Relaxed structures: Mn3NiP4

In Mn3NiP4, a fraction x of the Ni atoms was replaced by Co. Every composition used one cell of 16 atoms with 2 of these sites, and the atoms and the lattice relaxed.

Mn3NiP4 (Pm), relaxed in PBEsol (VASP):
{"group": "Pm", "cell": {"a": 5.211, "b": 2.961, "c": 5.802, "beta": 90.22}, "sites": [["Mn", "1a", 0.5054, 0, 0.5072], ["Mn", "1b", 0.4977, 0.5, 0.9032], ["Mn", "1b", 0.9972, 0.5, 0.0063], ["Ni", "1a", 0.0052, 0, 0.4098], ["P", "1a", 0.2002, 0, 0.7781], ["P", "1a", 0.6916, 0, 0.1429], ["P", "1b", 0.3189, 0.5, 0.2644], ["P", "1b", 0.806, 0.5, 0.6471]]}

Mn3CoP4 (Pm), spin-polarized, relaxed in PBEsol (VASP):
{"group": "Pm", "cell": {"a": 5.203, "b": 2.941, "c": 5.782, "beta": 90.13}, "sites": [["Co", "1a", 0.0055, 0, 0.5895], ["Mn", "1a", 0.507, 0, 0.4909], ["Mn", "1b", 0.499, 0.5, 0.0962], ["Mn", "1b", 0.9976, 0.5, 0.994], ["P", "1a", 0.194, 0, 0.2279], ["P", "1a", 0.692, 0, 0.8533], ["P", "1b", 0.3126, 0.5, 0.7316], ["P", "1b", 0.8146, 0.5, 0.3577]]}
